Relaxed surfaces of CaRh2B2 (Fddd)

Miller indices refer to the conventional cell with roughly a = 5.8 Å, b = 9.2 Å, c = 10.6 Å. A slab's termination, or an adsorbate's site, needn't be the most stable one. Unless it was free, the lattice is the bulk crystal's, which may come from another functional.

A (111) slab (8 B, 4 Ca and 8 Rh atoms), relaxed in r2SCAN:
20
Lattice="5.4814 0 0 -1.5998 5.8182 0 0 0 22.9013" pbc="T T F"
Ca 4.137 1.383 7.587
B 2.743 3.823 7.991
Rh 1.362 2.408 8.157
B 1.673 0.582 8.902
Rh -1.303 4.743 9.076
Rh 1.415 4.895 9.199
B 0.018 3.236 9.475
Rh 0.222 1.367 10.358
B 2.828 5.536 10.537
Ca 2.975 2.529 10.881
Ca 0.224 4.839 12.02
B 0.371 1.832 12.365
Rh 4.577 0.183 12.543
B 3.181 4.131 13.426
Rh 1.784 2.472 13.702
Rh 4.503 2.624 13.825
B 3.127 0.967 14
Rh 1.837 4.959 14.745
B 0.457 3.544 14.911
Ca 0.662 0.167 15.314

A (111) slab with C added as an adsorbate (16 B, 1 C, 8 Ca and 16 Rh atoms), relaxed in r2SCAN with the first 20 atoms held:
41
Lattice="3.8816 5.8182 0 -7.0811 5.8182 0 0 0 22.9013" pbc="T T F"
Ca -1.344 1.383 6.337
Ca -2.944 7.201 6.337
B -2.738 3.823 6.741
B -4.338 9.642 6.741
Rh 1.362 2.408 6.907
Rh -0.237 8.227 6.907
B -5.408 6.4 7.652
B 0.073 6.4 7.652
Rh -1.303 4.743 7.826
Rh -2.903 10.562 7.826
Rh -4.066 4.895 7.949
Rh 1.415 4.895 7.949
B 0.018 3.236 8.225
B -1.582 9.054 8.225
Rh 0.222 1.367 9.108
Rh -1.377 7.185 9.108
B -2.653 5.536 9.287
B 2.828 5.536 9.287
Ca -2.506 2.529 9.631
Ca -4.106 8.347 9.631
Ca -5.271 4.82 10.767
Ca 0.22 4.82 10.788
B 0.397 1.822 11.133
B -1.247 7.642 11.109
Rh -2.502 5.967 11.282
Rh 2.982 5.984 11.272
B -2.339 4.096 12.187
B -3.932 9.957 12.219
Rh -1.019 2.583 12.545
Rh -5.341 8.332 12.518
Rh 0.154 8.267 12.454
Rh -2.603 8.415 12.544
B -3.995 6.792 12.702
B 1.535 6.777 12.658
Rh -3.706 4.959 13.454
Rh 1.844 5.037 13.549
B -1.195 9.364 13.63
B 0.249 3.334 13.932
Ca -6.426 6.011 14.116
Ca -1.059 5.968 14.19
C 0.699 4.319 14.896

A (111) slab with C added as an adsorbate (16 B, 1 C, 8 Ca and 16 Rh atoms), relaxed in r2SCAN with the first 20 atoms held:
41
Lattice="3.8816 5.8182 0 -7.0811 5.8182 0 0 0 22.9013" pbc="T T F"
Ca -1.344 1.383 6.337
Ca -2.944 7.201 6.337
B -2.738 3.823 6.741
B -4.338 9.642 6.741
Rh 1.362 2.408 6.907
Rh -0.237 8.227 6.907
B -5.408 6.4 7.652
B 0.073 6.4 7.652
Rh -1.303 4.743 7.826
Rh -2.903 10.562 7.826
Rh -4.066 4.895 7.949
Rh 1.415 4.895 7.949
B 0.018 3.236 8.225
B -1.582 9.054 8.225
Rh 0.222 1.367 9.108
Rh -1.377 7.185 9.108
B -2.653 5.536 9.287
B 2.828 5.536 9.287
Ca -2.506 2.529 9.631
Ca -4.106 8.347 9.631
Ca -5.244 4.832 10.773
Ca 0.187 4.826 10.812
B 0.424 1.771 11.12
B -1.271 7.672 11.115
Rh 3.008 5.915 11.257
Rh -2.559 6.034 11.27
B -2.244 4.164 12.163
B -3.976 9.904 12.225
Rh 0.169 8.347 12.386
Rh -0.998 2.453 12.479
Rh -5.335 8.265 12.523
B 1.497 6.742 12.575
Rh -2.584 8.463 12.604
B -3.997 6.791 12.782
C -1.388 4.256 13.473
Rh 1.732 4.993 13.463
Rh -3.538 4.986 13.56
B -1.142 9.497 13.599
B 0.037 3.936 13.766
Ca -6.467 5.977 14.048
Ca -0.843 6.481 14.315

A (111) slab (16 B, 8 Ca and 16 Rh atoms), relaxed in r2SCAN with the first 20 atoms held:
40
Lattice="3.8816 5.8182 0 -7.0811 5.8182 0 0 0 22.9013" pbc="T T F"
Ca -1.344 1.383 6.337
Ca -2.944 7.201 6.337
B -2.738 3.823 6.741
B -4.338 9.642 6.741
Rh 1.362 2.408 6.907
Rh -0.237 8.227 6.907
B -5.408 6.4 7.652
B 0.073 6.4 7.652
Rh -1.303 4.743 7.826
Rh -2.903 10.562 7.826
Rh -4.066 4.895 7.949
Rh 1.415 4.895 7.949
B 0.018 3.236 8.225
B -1.582 9.054 8.225
Rh 0.222 1.367 9.108
Rh -1.377 7.185 9.108
B -2.653 5.536 9.287
B 2.828 5.536 9.287
Ca -2.506 2.529 9.631
Ca -4.106 8.347 9.631
Ca -5.257 4.837 10.771
Ca 0.224 4.838 10.772
B 0.368 1.832 11.116
B -1.231 7.65 11.115
Rh -2.505 5.999 11.295
Rh 2.974 6 11.294
B -2.306 4.127 12.174
B -3.906 9.947 12.172
Rh -5.302 8.29 12.454
Rh 0.18 8.29 12.453
Rh -0.982 2.622 12.577
Rh -2.582 8.442 12.574
B -3.956 6.787 12.757
B 1.526 6.787 12.755
Rh -3.648 4.957 13.495
Rh 1.835 4.957 13.495
B 0.459 3.535 13.667
B -1.145 9.356 13.664
Ca -6.425 5.973 14.067
Ca -0.941 5.974 14.064

A (111) slab with O added as an adsorbate (16 B, 8 Ca, 1 O and 16 Rh atoms), relaxed in r2SCAN with the first 20 atoms held:
41
Lattice="3.8816 5.8182 0 -7.0811 5.8182 0 0 0 22.9013" pbc="T T F"
Ca -1.344 1.383 6.337
Ca -2.944 7.201 6.337
B -2.738 3.823 6.741
B -4.338 9.642 6.741
Rh 1.362 2.408 6.907
Rh -0.237 8.227 6.907
B -5.408 6.4 7.652
B 0.073 6.4 7.652
Rh -1.303 4.743 7.826
Rh -2.903 10.562 7.826
Rh -4.066 4.895 7.949
Rh 1.415 4.895 7.949
B 0.018 3.236 8.225
B -1.582 9.054 8.225
Rh 0.222 1.367 9.108
Rh -1.377 7.185 9.108
B -2.653 5.536 9.287
B 2.828 5.536 9.287
Ca -2.506 2.529 9.631
Ca -4.106 8.347 9.631
Ca -5.258 4.826 10.761
Ca 0.217 4.82 10.777
B 0.373 1.824 11.137
B -1.249 7.657 11.109
Rh -2.509 5.997 11.292
Rh 2.976 5.976 11.275
B -2.309 4.131 12.182
B -3.933 9.929 12.176
Rh 0.161 8.293 12.44
Rh -1.012 2.593 12.544
Rh -5.332 8.294 12.508
Rh -2.597 8.434 12.576
B -3.971 6.796 12.747
B 1.514 6.791 12.696
Rh -3.663 4.962 13.484
Rh 1.854 5.012 13.469
B -1.155 9.344 13.663
B 0.304 3.478 13.837
Ca -6.441 5.922 14.027
Ca -0.976 5.992 14.155
O 0.322 4.251 14.908

A (111) slab with O added as an adsorbate (16 B, 8 Ca, 1 O and 16 Rh atoms), relaxed in r2SCAN with the first 20 atoms held:
41
Lattice="3.8816 5.8182 0 -7.0811 5.8182 0 0 0 22.9013" pbc="T T F"
Ca -1.344 1.383 6.337
Ca -2.944 7.201 6.337
B -2.738 3.823 6.741
B -4.338 9.642 6.741
Rh 1.362 2.408 6.907
Rh -0.237 8.227 6.907
B -5.408 6.4 7.652
B 0.073 6.4 7.652
Rh -1.303 4.743 7.826
Rh -2.903 10.562 7.826
Rh -4.066 4.895 7.949
Rh 1.415 4.895 7.949
B 0.018 3.236 8.225
B -1.582 9.054 8.225
Rh 0.222 1.367 9.108
Rh -1.377 7.185 9.108
B -2.653 5.536 9.287
B 2.828 5.536 9.287
Ca -2.506 2.529 9.631
Ca -4.106 8.347 9.631
Ca -5.26 4.811 10.732
Ca 0.209 4.874 10.809
B 0.398 1.844 11.1
B -1.252 7.667 11.109
Rh -2.525 5.992 11.297
Rh 3.007 5.988 11.288
B -2.413 4.081 12.174
B -3.906 9.94 12.215
Rh 0.212 8.179 12.413
Rh -0.954 2.636 12.546
Rh -5.283 8.322 12.45
Rh -2.547 8.454 12.576
B -3.938 6.793 12.674
B 1.586 6.771 12.682
Rh -3.912 4.837 13.333
Rh 1.832 4.985 13.507
B 0.443 3.563 13.644
Ca -6.415 6.06 14.017
Ca -1.163 5.964 14.234
B -0.977 8.79 14.152
O -1.154 8.019 15.168
